Relaxed structures from a DFT study of the hcp Ru(0001) / 7 atomic planes of bcc Mo(110) / hcp Ru(0001) junction

They can include metastable forms and reference structures, such as a clean host or a free molecule. Learned potentials proposed many of the starting structures, and made any amorphous part.

The stack (Mo98Ru150), relaxed in r2SCAN under constraints:
248
Lattice="8.1371 0 0 1.4067 11.8082 0 0 0 49" pbc="T T F"
Ru 2.72 1.573 6.5
Ru 5.432 1.573 6.5
Ru 8.145 1.573 6.5
Ru 1.374 3.935 6.5
Ru 4.086 3.935 6.5
Ru 6.799 3.935 6.5
Ru 2.74 6.297 6.5
Ru 5.452 6.297 6.5
Ru 8.165 6.297 6.5
Ru 1.394 8.658 6.5
Ru 4.106 8.658 6.5
Ru 6.819 8.658 6.5
Ru 2.76 11.02 6.5
Ru 5.473 11.02 6.5
Ru 8.185 11.02 6.5
Ru 2.712 0.001 8.624
Ru 5.424 0.001 8.624
Ru 8.136 0.001 8.624
Ru 1.366 2.363 8.624
Ru 4.078 2.363 8.624
Ru 6.79 2.363 8.624
Ru 2.732 4.724 8.624
Ru 5.444 4.724 8.624
Ru 8.157 4.724 8.624
Ru 1.386 7.086 8.624
Ru 4.098 7.086 8.624
Ru 6.81 7.086 8.624
Ru 2.752 9.448 8.624
Ru 5.464 9.448 8.624
Ru 8.177 9.448 8.624
Ru 1.361 3.928 10.746
Ru 4.081 3.935 10.744
Ru 2.727 6.292 10.738
Ru 5.443 6.297 10.735
Ru 8.148 6.284 10.733
Ru 1.397 8.657 10.734
Ru 4.115 8.663 10.747
Ru 6.831 8.671 10.74
Ru 2.769 11.027 10.749
Ru 2.723 1.576 10.751
Ru 5.436 1.571 10.767
Ru 8.146 1.578 10.754
Ru 6.783 3.925 10.757
Ru 5.486 11.028 10.764
Ru 8.2 11.034 10.753
Ru 2.696 4.718 12.843
Ru 1.35 7.057 12.845
Ru 4.071 7.075 12.822
Ru 6.792 7.097 12.84
Ru 2.772 9.441 12.848
Ru 5.496 9.444 12.85
Ru 0.028 0.02 12.886
Ru 2.733 0.009 12.875
Ru 6.787 2.341 12.911
Ru 1.357 2.37 12.88
Ru 4.077 2.378 12.891
Ru 5.417 4.744 12.872
Ru 8.121 4.693 12.871
Ru 8.221 9.471 12.861
Ru 6.864 11.8 12.893
Ru 8.05 6.228 14.946
Ru 5.402 6.39 14.948
Ru 1.474 8.583 14.934
Ru 5.396 1.501 15.045
Ru 2.761 1.568 15.002
Ru 1.338 3.938 15.037
Ru 6.681 3.891 15.027
Ru 4.047 3.994 14.979
Ru 2.654 6.274 14.977
Ru 4.152 8.689 14.966
Ru 6.903 8.701 14.956
Ru 2.857 10.957 14.985
Ru 5.49 10.965 15.027
Ru 8.185 1.571 15.068
Ru 8.297 11.005 15.05
Mo 3.384 7.439 17.204
Mo 3.696 0.699 17.311
Mo 6.729 1.546 17.271
Mo 1.605 2.349 17.28
Mo 4.646 3.17 17.303
Mo 7.753 4.095 17.274
Mo 2.572 4.854 17.255
Mo 5.543 5.647 17.292
Mo 8.647 6.652 17.277
Mo 6.251 8.211 17.268
Mo 1.156 9.2 17.291
Mo 4.175 10.015 17.292
Mo 7.129 10.795 17.277
Mo 2.031 11.677 17.293
Mo 5.218 1.093 19.545
Mo 8.233 1.965 19.541
Mo 6.138 3.621 19.541
Mo 1.009 4.488 19.532
Mo 4.006 5.323 19.523
Mo 7.015 6.164 19.513
Mo 1.877 7.018 19.521
Mo 4.854 7.846 19.519
Mo 7.853 8.7 19.514
Mo 2.718 9.544 19.527
Mo 5.718 10.374 19.536
Mo 8.724 11.249 19.54
Mo 2.196 0.272 19.551
Mo 3.115 2.797 19.55
Mo 3.72 0.685 21.783
Mo 6.728 1.531 21.791
Mo 1.597 2.376 21.786
Mo 4.607 3.217 21.781
Mo 7.617 4.066 21.784
Mo 2.485 4.906 21.777
Mo 5.491 5.742 21.771
Mo 8.495 6.594 21.773
Mo 3.364 7.432 21.766
Mo 6.367 8.267 21.773
Mo 1.234 9.121 21.769
Mo 4.24 9.961 21.774
Mo 7.244 10.8 21.784
Mo 2.116 11.65 21.782
Mo 2.213 0.263 24.032
Mo 5.221 1.107 24.032
Mo 8.23 1.953 24.033
Mo 3.1 2.798 24.037
Mo 6.107 3.641 24.035
Mo 0.977 4.484 24.033
Mo 3.982 5.327 24.035
Mo 6.988 6.167 24.034
Mo 1.858 7.01 24.03
Mo 4.863 7.85 24.027
Mo 7.869 8.693 24.032
Mo 2.737 9.537 24.029
Mo 5.742 10.38 24.026
Mo 8.75 11.226 24.03
Mo 3.717 0.686 26.277
Mo 6.727 1.527 26.283
Mo 1.601 2.38 26.28
Mo 4.606 3.219 26.288
Mo 7.612 4.057 26.294
Mo 2.479 4.91 26.291
Mo 5.485 5.747 26.297
Mo 8.488 6.583 26.291
Mo 3.355 7.436 26.294
Mo 6.362 8.274 26.289
Mo 1.228 9.114 26.278
Mo 4.237 9.961 26.28
Mo 7.247 10.804 26.28
Mo 2.117 11.651 26.272
Mo 2.209 0.278 28.522
Mo 5.229 1.109 28.512
Mo 8.252 1.934 28.522
Mo 3.125 2.802 28.532
Mo 6.126 3.636 28.537
Mo 1 4.477 28.549
Mo 3.999 5.332 28.543
Mo 6.976 6.16 28.546
Mo 1.838 7.013 28.549
Mo 4.84 7.858 28.539
Mo 7.836 8.687 28.529
Mo 2.703 9.562 28.524
Mo 5.717 10.392 28.513
Mo 8.738 11.214 28.519
Mo 3.706 0.667 30.781
Mo 6.756 1.491 30.759
Mo 1.715 2.402 30.791
Mo 4.68 3.165 30.804
Mo 7.662 3.965 30.773
Mo 2.637 4.963 30.783
Mo 8.384 6.516 30.799
Mo 3.288 7.519 30.773
Mo 6.29 8.327 30.778
Mo 1.097 9.099 30.786
Mo 4.141 9.998 30.77
Mo 7.211 10.826 30.752
Mo 2.096 11.665 30.792
Mo 5.517 5.739 30.861
Ru 0.599 2.218 33.03
Ru 3.395 2.27 33.021
Ru 2.212 9.334 33.021
Ru 7.54 9.305 33.041
Ru 8.861 11.64 33.018
Ru 3.513 11.711 32.995
Ru 6.103 2.319 33.081
Ru 1.951 4.568 33.101
Ru 4.7 4.605 33.078
Ru 7.439 4.715 33.113
Ru 3.499 6.913 33.139
Ru 6.193 7.023 33.103
Ru 8.939 7.05 33.122
Ru 4.908 9.283 33.084
Ru 6.225 11.697 33.061
Ru 0.7 0.675 35.153
Ru 3.407 0.703 35.181
Ru 6.127 0.709 35.172
Ru 2.031 3.028 35.184
Ru 4.743 3.052 35.216
Ru 7.465 3.076 35.187
Ru 0.696 5.427 35.22
Ru 3.393 5.386 35.219
Ru 6.113 5.407 35.242
Ru 2.126 7.802 35.21
Ru 4.813 7.769 35.218
Ru 7.537 7.777 35.22
Ru 6.187 10.148 35.192
Ru 8.911 10.134 35.176
Ru 3.484 10.162 35.179
Ru 0.693 2.258 37.304
Ru 3.406 2.262 37.316
Ru 6.126 2.267 37.319
Ru 2.053 4.615 37.328
Ru 4.77 4.623 37.326
Ru 7.486 4.629 37.328
Ru 3.44 6.987 37.332
Ru 6.157 6.994 37.319
Ru 8.873 7.001 37.326
Ru 2.108 9.368 37.312
Ru 4.814 9.359 37.315
Ru 7.53 9.361 37.301
Ru 3.462 11.72 37.309
Ru 6.176 11.717 37.312
Ru 8.888 11.713 37.296
Ru 0.696 0.696 39.439
Ru 3.408 0.696 39.439
Ru 6.12 0.696 39.439
Ru 2.062 3.057 39.439
Ru 4.774 3.057 39.439
Ru 7.487 3.057 39.439
Ru 0.716 5.419 39.439
Ru 3.428 5.419 39.439
Ru 6.141 5.419 39.439
Ru 2.082 7.781 39.439
Ru 4.795 7.781 39.439
Ru 7.507 7.781 39.439
Ru 3.449 10.142 39.439
Ru 6.161 10.142 39.439
Ru 8.873 10.142 39.439
Ru 0.704 2.268 41.564
Ru 3.416 2.268 41.564
Ru 6.129 2.268 41.564
Ru 2.07 4.63 41.564
Ru 4.783 4.63 41.564
Ru 7.495 4.63 41.564
Ru 3.437 6.991 41.564
Ru 6.149 6.991 41.564
Ru 8.861 6.991 41.564
Ru 2.091 9.353 41.564
Ru 4.803 9.353 41.564
Ru 7.515 9.353 41.564
Ru 3.457 11.715 41.564
Ru 6.169 11.715 41.564
Ru 8.882 11.715 41.564

The stack (Mo98Ru150), relaxed in r2SCAN under constraints:
248
Lattice="8.1371 0 0 1.4067 11.8082 0 0 0 49" pbc="T T F"
Ru 2.72 1.573 6.5
Ru 5.432 1.573 6.5
Ru 8.145 1.573 6.5
Ru 1.374 3.935 6.5
Ru 4.086 3.935 6.5
Ru 6.799 3.935 6.5
Ru 2.74 6.297 6.5
Ru 5.452 6.297 6.5
Ru 8.165 6.297 6.5
Ru 1.394 8.658 6.5
Ru 4.106 8.658 6.5
Ru 6.819 8.658 6.5
Ru 2.76 11.02 6.5
Ru 5.473 11.02 6.5
Ru 8.185 11.02 6.5
Ru 2.712 0.001 8.624
Ru 5.424 0.001 8.624
Ru 8.136 0.001 8.624
Ru 1.366 2.363 8.624
Ru 4.078 2.363 8.624
Ru 6.79 2.363 8.624
Ru 2.732 4.724 8.624
Ru 5.444 4.724 8.624
Ru 8.157 4.724 8.624
Ru 1.386 7.086 8.624
Ru 4.098 7.086 8.624
Ru 6.81 7.086 8.624
Ru 2.752 9.448 8.624
Ru 5.464 9.448 8.624
Ru 8.177 9.448 8.624
Ru 5.433 1.574 10.75
Ru 1.354 3.922 10.746
Ru 4.074 3.929 10.739
Ru 6.791 3.934 10.739
Ru 2.734 6.288 10.729
Ru 5.451 6.298 10.74
Ru 8.164 6.302 10.734
Ru 1.411 8.677 10.748
Ru 4.115 8.663 10.744
Ru 2.714 1.574 10.752
Ru 8.14 1.568 10.766
Ru 6.833 8.669 10.757
Ru 2.771 11.032 10.754
Ru 5.481 11.026 10.752
Ru 8.195 11.024 10.768
Ru 2.694 4.688 12.848
Ru 5.412 4.716 12.828
Ru 1.401 7.105 12.836
Ru 4.09 7.068 12.844
Ru 6.815 7.083 12.833
Ru 2.724 0.018 12.886
Ru 5.439 0.012 12.889
Ru 1.345 2.341 12.901
Ru 4.056 2.369 12.864
Ru 6.777 2.381 12.89
Ru 8.129 4.737 12.858
Ru 5.488 9.449 12.862
Ru 8.215 9.446 12.875
Ru 2.794 9.474 12.877
Ru 1.424 11.797 12.908
Ru 2.709 6.221 14.908
Ru 8.189 6.396 14.927
Ru 5.434 1.6 14.995
Ru 1.247 3.896 15.006
Ru 4.025 3.934 15.014
Ru 6.74 4.01 14.963
Ru 5.437 6.318 14.961
Ru 1.514 8.648 15.009
Ru 4.212 8.586 14.962
Ru 6.849 8.649 14.999
Ru 5.547 10.977 15
Ru 8.185 10.955 15.046
Ru 8.067 1.514 15.051
Ru 2.729 1.582 15.057
Ru 2.848 11.022 15.063
Mo 5.059 4.984 17.229
Mo 6.238 0.794 17.314
Mo 1.166 1.673 17.273
Mo 4.151 2.448 17.271
Mo 7.167 3.265 17.302
Mo 2.146 4.24 17.28
Mo 7.973 5.771 17.28
Mo 2.888 6.799 17.278
Mo 5.814 7.59 17.259
Mo 8.721 8.356 17.28
Mo 3.642 9.301 17.295
Mo 6.692 10.12 17.308
Mo 1.547 10.936 17.274
Mo 4.573 11.771 17.291
Mo 7.739 1.214 19.55
Mo 2.615 2.084 19.539
Mo 5.627 2.914 19.543
Mo 0.508 3.749 19.531
Mo 3.51 4.612 19.527
Mo 6.491 5.441 19.521
Mo 1.358 6.291 19.515
Mo 4.359 7.14 19.523
Mo 7.344 7.967 19.533
Mo 2.207 8.835 19.53
Mo 5.216 9.67 19.546
Mo 8.229 10.496 19.547
Mo 3.104 11.369 19.546
Mo 4.716 0.389 19.556
Mo 6.226 0.806 21.789
Mo 1.099 1.656 21.791
Mo 4.104 2.497 21.784
Mo 7.112 3.337 21.778
Mo 1.983 4.19 21.781
Mo 4.988 5.028 21.773
Mo 7.991 5.865 21.773
Mo 2.858 6.72 21.772
Mo 5.863 7.556 21.775
Mo 8.866 8.394 21.785
Mo 3.736 9.245 21.781
Mo 6.745 10.084 21.785
Mo 1.614 10.927 21.794
Mo 4.622 11.774 21.792
Mo 4.719 0.384 24.043
Mo 7.727 1.23 24.038
Mo 2.598 2.075 24.034
Mo 5.604 2.918 24.034
Mo 0.475 3.763 24.032
Mo 3.483 4.608 24.028
Mo 6.489 5.45 24.031
Mo 1.358 6.294 24.035
Mo 4.363 7.136 24.034
Mo 7.368 7.977 24.034
Mo 2.238 8.821 24.041
Mo 5.243 9.662 24.043
Mo 8.249 10.506 24.041
Mo 3.119 11.349 24.041
Mo 6.218 0.802 26.287
Mo 1.091 1.654 26.288
Mo 4.101 2.496 26.282
Mo 7.107 3.339 26.277
Mo 1.978 4.185 26.283
Mo 4.988 5.026 26.285
Mo 7.997 5.874 26.283
Mo 2.864 6.714 26.294
Mo 5.87 7.552 26.299
Mo 8.875 8.405 26.295
Mo 3.741 9.242 26.303
Mo 6.746 10.079 26.298
Mo 1.613 10.933 26.3
Mo 4.619 11.772 26.294
Mo 4.69 0.38 28.539
Mo 7.699 1.248 28.528
Mo 2.585 2.074 28.518
Mo 5.604 2.903 28.528
Mo 0.482 3.775 28.523
Mo 3.503 4.598 28.518
Mo 6.518 5.427 28.53
Mo 1.388 6.302 28.533
Mo 4.386 7.132 28.543
Mo 3.099 11.354 28.545
Mo 7.389 7.974 28.556
Mo 2.251 8.829 28.551
Mo 5.228 9.658 28.55
Mo 8.227 10.511 28.556
Mo 3.133 0.02 30.814
Mo 6.09 0.775 30.796
Mo 1.051 1.695 30.764
Mo 4.1 2.521 30.79
Mo 7.112 3.323 30.8
Mo 2.005 4.168 30.758
Mo 5.077 4.997 30.777
Mo 8.119 5.884 30.795
Mo 2.935 6.664 30.779
Mo 5.946 7.474 30.781
Mo 8.995 8.465 30.802
Mo 6.597 10.023 30.793
Mo 1.562 11.027 30.777
Mo 3.723 9.247 30.867
Ru 4.389 0.947 33.032
Ru 7.186 0.999 33.037
Ru 5.679 3.315 33.006
Ru 8.471 3.387 33.021
Ru 1.65 5.727 33.043
Ru 6.975 5.691 33.027
Ru 1.684 0.9 33.091
Ru 2.971 3.329 33.069
Ru 4.283 5.744 33.087
Ru 2.988 8.004 33.106
Ru 8.374 7.993 33.121
Ru 5.672 8.113 33.139
Ru 1.74 10.307 33.122
Ru 4.484 10.42 33.09
Ru 7.228 10.467 33.117
Ru 0.316 0.146 35.195
Ru 3.037 0.169 35.227
Ru 5.749 0.195 35.197
Ru 1.655 2.513 35.177
Ru 4.375 2.518 35.192
Ru 7.083 2.547 35.159
Ru 3 4.882 35.196
Ru 5.704 4.868 35.187
Ru 8.413 4.896 35.179
Ru 7.057 7.227 35.213
Ru 1.645 7.252 35.223
Ru 4.369 7.259 35.224
Ru 3.07 9.621 35.249
Ru 5.791 9.642 35.226
Ru 8.487 9.602 35.228
Ru 1.653 0.956 37.326
Ru 4.373 0.96 37.325
Ru 7.088 0.965 37.312
Ru 3.011 3.314 37.32
Ru 5.725 3.311 37.317
Ru 8.436 3.318 37.303
Ru 1.655 5.669 37.307
Ru 4.372 5.672 37.322
Ru 7.078 5.663 37.319
Ru 3.026 8.035 37.325
Ru 5.745 8.042 37.337
Ru 8.448 8.028 37.332
Ru 1.699 10.402 37.336
Ru 4.414 10.406 37.334
Ru 7.131 10.415 37.337
Ru 0.292 0.166 39.447
Ru 3.004 0.166 39.447
Ru 5.716 0.166 39.447
Ru 1.658 2.528 39.447
Ru 4.37 2.528 39.447
Ru 7.083 2.528 39.447
Ru 3.024 4.889 39.447
Ru 5.736 4.889 39.447
Ru 8.449 4.889 39.447
Ru 1.678 7.251 39.447
Ru 4.39 7.251 39.447
Ru 7.103 7.251 39.447
Ru 3.044 9.613 39.447
Ru 5.757 9.613 39.447
Ru 8.469 9.613 39.447
Ru 1.649 0.955 41.571
Ru 4.362 0.955 41.571
Ru 7.074 0.955 41.571
Ru 3.016 3.317 41.571
Ru 5.728 3.317 41.571
Ru 8.441 3.317 41.571
Ru 1.67 5.679 41.571
Ru 4.382 5.679 41.571
Ru 7.094 5.679 41.571
Ru 3.036 8.04 41.571
Ru 5.748 8.04 41.571
Ru 8.461 8.04 41.571
Ru 1.69 10.402 41.571
Ru 4.402 10.402 41.571
Ru 7.115 10.402 41.571

The stack (Mo98Ru149), relaxed in r2SCAN under constraints:
247
Lattice="8.1371 0 0 1.4067 11.8082 0 0 0 49" pbc="T T F"
Ru 2.72 1.573 6.5
Ru 5.432 1.573 6.5
Ru 8.145 1.573 6.5
Ru 1.374 3.935 6.5
Ru 4.086 3.935 6.5
Ru 6.799 3.935 6.5
Ru 2.74 6.297 6.5
Ru 5.452 6.297 6.5
Ru 8.165 6.297 6.5
Ru 1.394 8.658 6.5
Ru 4.106 8.658 6.5
Ru 6.819 8.658 6.5
Ru 2.76 11.02 6.5
Ru 5.473 11.02 6.5
Ru 8.185 11.02 6.5
Ru 2.712 0.001 8.624
Ru 5.424 0.001 8.624
Ru 8.136 0.001 8.624
Ru 1.366 2.363 8.624
Ru 4.078 2.363 8.624
Ru 6.79 2.363 8.624
Ru 2.732 4.724 8.624
Ru 5.444 4.724 8.624
Ru 8.157 4.724 8.624
Ru 1.386 7.086 8.624
Ru 4.098 7.086 8.624
Ru 6.81 7.086 8.624
Ru 2.752 9.448 8.624
Ru 5.464 9.448 8.624
Ru 8.177 9.448 8.624
Ru 1.363 3.934 10.747
Ru 4.083 3.933 10.747
Ru 2.727 6.293 10.736
Ru 5.442 6.294 10.736
Ru 8.145 6.282 10.738
Ru 1.394 8.653 10.731
Ru 4.113 8.663 10.741
Ru 6.826 8.667 10.735
Ru 2.769 11.025 10.748
Ru 8.2 11.037 10.748
Ru 2.725 1.576 10.751
Ru 5.437 1.575 10.769
Ru 8.148 1.583 10.752
Ru 6.786 3.927 10.764
Ru 5.487 11.031 10.76
Ru 2.699 4.729 12.849
Ru 1.347 7.052 12.843
Ru 4.067 7.08 12.819
Ru 6.784 7.093 12.848
Ru 2.764 9.433 12.842
Ru 5.489 9.449 12.84
Ru 8.213 9.47 12.844
Ru 0.032 0.026 12.875
Ru 2.733 0.003 12.869
Ru 5.459 0 12.885
Ru 6.791 2.347 12.91
Ru 1.364 2.379 12.877
Ru 4.082 2.371 12.897
Ru 5.419 4.741 12.886
Ru 8.122 4.699 12.883
Ru 1.431 8.592 14.917
Ru 6.89 8.721 14.926
Ru 2.764 1.537 15
Ru 1.357 3.953 15.04
Ru 4.052 3.971 14.983
Ru 8.039 6.241 14.979
Ru 2.661 6.289 14.991
Ru 5.387 6.384 14.95
Ru 4.14 8.703 14.958
Ru 2.853 10.944 14.977
Ru 5.489 10.984 15.021
Ru 8.312 11.005 15.021
Ru 5.409 1.506 15.059
Ru 8.205 1.583 15.052
Ru 6.694 3.885 15.051
Mo 3.539 7.467 17.204
Mo 3.825 0.777 17.31
Mo 6.845 1.615 17.269
Mo 1.72 2.42 17.279
Mo 4.794 3.259 17.312
Mo 7.869 4.159 17.27
Mo 2.693 4.908 17.262
Mo 5.7 5.732 17.297
Mo 8.794 6.725 17.273
Mo 6.408 8.28 17.27
Mo 1.331 9.278 17.277
Mo 4.305 10.074 17.284
Mo 7.252 10.856 17.273
Mo 2.168 11.76 17.283
Mo 2.334 0.34 19.547
Mo 5.354 1.165 19.544
Mo 8.371 2.038 19.539
Mo 6.274 3.69 19.545
Mo 1.148 4.559 19.53
Mo 4.15 5.39 19.528
Mo 7.162 6.232 19.517
Mo 2.02 7.086 19.517
Mo 4.998 7.916 19.516
Mo 8 8.771 19.51
Mo 2.863 9.614 19.52
Mo 5.859 10.446 19.532
Mo 8.864 11.32 19.532
Mo 3.252 2.863 19.551
Mo 3.862 0.755 21.781
Mo 6.87 1.601 21.791
Mo 1.74 2.444 21.786
Mo 4.751 3.284 21.783
Mo 7.761 4.133 21.784
Mo 2.629 4.971 21.775
Mo 5.636 5.811 21.77
Mo 8.641 6.662 21.77
Mo 3.509 7.5 21.762
Mo 6.512 8.339 21.766
Mo 1.378 9.193 21.761
Mo 4.384 10.031 21.768
Mo 7.388 10.873 21.779
Mo 2.259 11.723 21.777
Mo 2.362 0.334 24.031
Mo 5.37 1.178 24.035
Mo 8.377 2.023 24.038
Mo 3.247 2.864 24.039
Mo 6.254 3.706 24.037
Mo 1.123 4.548 24.033
Mo 4.128 5.391 24.031
Mo 7.135 6.233 24.024
Mo 2.003 7.075 24.02
Mo 5.009 7.919 24.02
Mo 8.017 8.765 24.018
Mo 2.885 9.608 24.021
Mo 5.893 10.455 24.02
Mo 8.9 11.3 24.025
Mo 3.872 0.761 26.288
Mo 6.879 1.606 26.295
Mo 1.747 2.439 26.292
Mo 4.752 3.282 26.305
Mo 7.756 4.129 26.294
Mo 2.624 4.961 26.295
Mo 5.626 5.804 26.284
Mo 8.634 6.654 26.278
Mo 3.507 7.492 26.271
Mo 6.512 8.342 26.259
Mo 1.385 9.187 26.266
Mo 4.394 10.032 26.262
Mo 7.401 10.883 26.273
Mo 2.273 11.721 26.279
Mo 2.399 0.323 28.513
Mo 0.267 2.023 28.538
Mo 1.108 4.538 28.533
Mo 4.104 5.374 28.548
Mo 7.103 6.247 28.515
Mo 1.977 7.071 28.51
Mo 4.992 7.923 28.493
Mo 8.012 8.781 28.497
Mo 2.892 9.597 28.495
Mo 5.91 10.447 28.5
Mo 8.929 11.303 28.515
Mo 5.408 1.189 28.555
Mo 3.277 2.856 28.587
Mo 6.236 3.71 28.587
Mo 3.435 7.508 30.731
Mo 4.438 10.025 30.73
Mo 4.027 0.741 30.755
Mo 6.996 1.649 30.806
Mo 1.799 2.34 30.794
Mo 7.749 4.201 30.779
Mo 2.543 4.927 30.783
Mo 5.487 5.832 30.76
Mo 8.566 6.704 30.751
Mo 6.464 8.361 30.753
Mo 1.342 9.163 30.77
Mo 7.473 10.878 30.76
Mo 2.309 11.628 30.757
Mo 4.753 3.284 31.033
Ru 4.853 7.997 32.928
Ru 6.128 10.379 32.945
Ru 0.645 1.016 33.028
Ru 6.012 0.951 33.007
Ru 6.303 5.638 33.049
Ru 3.514 5.671 33.015
Ru 2.166 7.936 33.005
Ru 7.629 8.043 33.004
Ru 3.424 10.416 33.026
Ru 8.881 10.493 32.998
Ru 3.314 0.991 33.06
Ru 7.478 3.305 33.103
Ru 2.032 3.368 33.081
Ru 0.826 5.643 33.055
Ru 4.738 1.8 35.133
Ru 6.108 4.103 35.147
Ru 4.849 6.478 35.125
Ru 3.474 8.836 35.114
Ru 6.181 8.835 35.111
Ru 8.899 8.871 35.145
Ru 4.807 11.196 35.119
Ru 7.501 11.186 35.135
Ru 7.436 1.732 35.167
Ru 2.038 1.775 35.183
Ru 0.713 4.113 35.191
Ru 3.467 4.097 35.161
Ru 2.12 6.469 35.161
Ru 7.552 6.503 35.164
Ru 2.085 11.228 35.159
Ru 4.819 8.054 37.243
Ru 6.166 10.408 37.248
Ru 0.695 0.971 37.268
Ru 3.417 0.963 37.267
Ru 6.108 0.96 37.262
Ru 2.08 3.336 37.279
Ru 4.785 3.327 37.271
Ru 7.488 3.323 37.27
Ru 0.74 5.693 37.262
Ru 3.459 5.692 37.255
Ru 6.163 5.694 37.266
Ru 2.11 8.055 37.256
Ru 7.529 8.061 37.264
Ru 3.462 10.41 37.261
Ru 8.882 10.421 37.268
Ru 2.068 1.755 39.384
Ru 4.78 1.755 39.384
Ru 7.492 1.755 39.384
Ru 0.722 4.117 39.384
Ru 3.434 4.117 39.384
Ru 6.146 4.117 39.384
Ru 2.088 6.478 39.384
Ru 4.8 6.478 39.384
Ru 7.513 6.478 39.384
Ru 3.454 8.84 39.384
Ru 6.166 8.84 39.384
Ru 8.879 8.84 39.384
Ru 2.108 11.202 39.384
Ru 4.82 11.202 39.384
Ru 7.533 11.202 39.384
Ru 0.71 0.966 41.509
Ru 3.422 0.966 41.509
Ru 6.134 0.966 41.509
Ru 2.076 3.328 41.509
Ru 4.788 3.328 41.509
Ru 7.501 3.328 41.509
Ru 0.73 5.689 41.509
Ru 3.442 5.689 41.509
Ru 6.155 5.689 41.509
Ru 2.096 8.051 41.509
Ru 4.809 8.051 41.509
Ru 7.521 8.051 41.509
Ru 3.462 10.413 41.509
Ru 6.175 10.413 41.509
Ru 8.887 10.413 41.509
